Relaxed point defects in Hg3ZnSe4 (I-42m)

Each is one defect in a periodic cell, named by the atoms that it adds and removes. Nearby atoms may have rearranged, and its site needn't be the most stable one. Unless it was free, the lattice is the bulk crystal's, which may come from another functional.

One interstitial Co atom (CoHg24Se32Zn8, net moment 2.1 μB), relaxed in r2SCAN+rVV10 with the lattice free:
65
Lattice="-12.0859 -0.0653 -0.0306 6.0447 6.0448 -11.9733 -0.0691 -24.11 23.9465" pbc="T T T"
Hg -5.967 3.038 -8.955
Hg 0.044 3.006 -8.944
Se -4.641 1.383 -7.365
Zn 6.002 0.006 -5.957
Se -4.639 -1.458 -4.595
Se -1.438 1.322 -4.645
Se -7.483 1.386 -4.595
Se 1.375 -1.443 -4.542
Hg -3.07 -0.001 -3.009
Hg 2.968 0.053 -3.015
Hg -0.013 -3.053 -2.926
Se -7.693 -1.669 -1.504
Se -4.45 -4.452 -1.379
Se -1.61 -1.577 -1.415
Se 1.538 -4.458 -1.241
Hg 5.991 -6.023 0.032
Zn -9.047 -3.023 -0.031
Zn -2.971 -3.026 -0.02
Hg -6.178 -0.154 0.033
Co 0.771 -5.226 0.935
Se -1.493 -4.461 1.395
Se -7.628 -4.418 1.407
Se -10.442 -1.604 1.407
Se -4.424 -1.647 1.405
Hg -0.041 -8.991 2.985
Hg -9.031 -5.988 3.018
Hg -2.995 -6.037 2.985
Se -7.47 -7.521 4.483
Se -4.674 -10.67 4.555
Se 1.33 -10.612 4.585
Se -1.456 -7.452 4.609
Se -4.616 -4.666 4.585
Hg -9.089 -9.076 5.927
Zn -6.064 -6.14 5.929
Hg -3.078 -9.075 5.997
Se -4.654 -13.466 7.381
Se -7.47 -10.651 7.381
Se -1.492 -10.666 7.431
Hg 2.784 -11.874 8.788
Hg -3.102 -12.054 9.047
Hg 0.004 -9.073 8.958
Se -8.1 -14.097 10.039
Se 1.408 -16.609 10.588
Se -4.5 -16.491 10.594
Se -1.625 -13.651 10.558
Hg -6.693 -12.689 11.479
Zn 2.843 -15.174 11.934
Hg 5.949 -18.07 12.005
Zn -3.075 -15.012 11.953
Se -7.689 -16.459 13.346
Se -10.463 -13.685 13.346
Se -1.695 -16.465 13.379
Se -4.51 -13.534 13.368
Hg 2.921 -18.003 14.884
Hg 0.014 -15.096 14.884
Hg -3.087 -18.042 15.003
Se -7.569 -19.511 16.456
Se -1.476 -19.493 16.545
Hg -9.125 -21.13 17.9
Zn -6.189 -18.105 17.902
Hg -3.069 -21.086 17.97
Zn -0.065 -18.082 17.952
Se -4.771 -19.524 19.302
Hg 0.098 -21.278 20.762
Hg -6.095 -21.155 20.937
